Relaxed point defects in AcSn5 (P6/mmm)

Each is one defect in a periodic cell, named by the atoms that it adds and removes. Nearby atoms may have rearranged, and its site needn't be the most stable one. Unless it was free, the lattice is the bulk crystal's, which may come from another functional.

One Ac vacancy (Ac7Sn40), relaxed in r2SCAN:
47
Lattice="5.4211 9.3896 0 5.4211 -9.3896 0 0 0 -13.679" pbc="T T T"
Sn 5.421 -6.314 -11.808
Sn 2.664 -1.538 -11.808
Sn 8.178 -1.538 -11.808
Sn 2.664 1.538 -11.808
Sn 8.178 1.538 -11.808
Sn 5.421 6.314 -11.808
Sn 5.421 -3.13 -11.702
Sn 5.421 3.13 -11.702
Sn 0 0 -10.471
Sn 2.711 -4.695 -10.256
Sn 5.421 0 -10.256
Sn 2.711 4.695 -10.256
Sn 5.421 -6.261 -8.828
Sn 5.421 -3.13 -8.763
Sn 2.71 -1.564 -8.828
Sn 8.132 -1.564 -8.828
Sn 2.71 1.564 -8.828
Sn 8.132 1.564 -8.828
Sn 5.421 3.13 -8.763
Sn 5.421 6.261 -8.828
Ac 2.711 -4.695 -6.84
Ac 0 0 -6.84
Ac 5.421 0 -6.84
Ac 2.711 4.695 -6.84
Sn 5.421 -6.261 -4.851
Sn 5.421 -3.13 -4.916
Sn 2.71 -1.564 -4.851
Sn 8.132 -1.564 -4.851
Sn 2.71 1.564 -4.851
Sn 8.132 1.564 -4.851
Sn 5.421 3.13 -4.916
Sn 5.421 6.261 -4.851
Sn 2.711 -4.695 -3.423
Sn 5.421 0 -3.423
Sn 2.711 4.695 -3.423
Sn 0 0 -3.208
Sn 5.421 -3.13 -1.977
Sn 5.421 3.13 -1.977
Sn 5.421 -6.314 -1.871
Sn 2.664 -1.538 -1.871
Sn 8.178 -1.538 -1.871
Sn 2.664 1.538 -1.871
Sn 8.178 1.538 -1.871
Sn 5.421 6.314 -1.871
Ac 2.711 -4.695 0
Ac 5.421 0 0
Ac 2.711 4.695 0

One Sn vacancy (Ac8Sn39), relaxed in r2SCAN:
47
Lattice="5.4211 9.3896 0 5.4211 -9.3896 0 0 0 -13.679" pbc="T T T"
Ac 2.711 -4.695 -13.671
Ac 0 0 -13.672
Ac 5.421 0 -13.671
Ac 2.711 4.695 -13.671
Sn 5.421 -6.284 -11.734
Sn 5.421 -3.13 -11.742
Sn 2.69 -1.553 -11.734
Sn 8.153 -1.553 -11.734
Sn 2.69 1.553 -11.734
Sn 8.153 1.553 -11.734
Sn 5.421 3.13 -11.742
Sn 5.421 6.284 -11.734
Sn 2.711 -4.695 -10.259
Sn 5.421 0 -10.259
Sn 2.711 4.695 -10.259
Sn 5.421 -6.284 -8.784
Sn 5.421 -3.13 -8.776
Sn 2.69 -1.553 -8.784
Sn 8.153 -1.553 -8.784
Sn 2.69 1.553 -8.784
Sn 8.153 1.553 -8.784
Sn 5.421 3.13 -8.776
Sn 5.421 6.284 -8.784
Ac 2.711 -4.695 -6.847
Ac 0 0 -6.847
Ac 5.421 0 -6.847
Ac 2.711 4.695 -6.847
Sn 5.421 -6.254 -4.908
Sn 5.421 -3.13 -4.908
Sn 2.716 -1.568 -4.908
Sn 8.126 -1.568 -4.908
Sn 2.716 1.568 -4.908
Sn 8.126 1.568 -4.908
Sn 5.421 3.13 -4.908
Sn 5.421 6.254 -4.908
Sn 2.711 -4.695 -3.42
Sn 0 0 -3.42
Sn 5.421 0 -3.42
Sn 2.711 4.695 -3.42
Sn 5.421 -6.254 -1.931
Sn 5.421 -3.13 -1.932
Sn 2.716 -1.568 -1.931
Sn 8.126 -1.568 -1.931
Sn 2.716 1.568 -1.931
Sn 8.126 1.568 -1.931
Sn 5.421 3.13 -1.932
Sn 5.421 6.254 -1.931
